Relaxed structures from a DFT study of a free-standing 1.17 nm thick (110) film of Ta (Im-3m); 5 atomic layers

They can include metastable forms, forms that only their symmetry keeps from distorting, and reference structures, such as a clean host or a free molecule. Many lattices were held, and may come from another functional.

A film (5 Ta atoms), relaxed in PBEsol:
5
Lattice="2.8655 0 0 -0.9551 2.7016 0 0 0 24.4" pbc="T T F"
Ta 0 0 7.706
Ta 0.955 1.351 9.898
Ta 0 0 12.2
Ta 0.955 1.351 14.502
Ta 0 0 16.694

A film (5 Ta atoms), relaxed in r2SCAN:
5
Lattice="2.8655 0 0 -0.9551 2.7016 0 0 0 24.4" pbc="T T F"
Ta 0 0 7.634
Ta 0.955 1.351 9.862
Ta 0 0 12.2
Ta 0.955 1.351 14.538
Ta 0 0 16.766
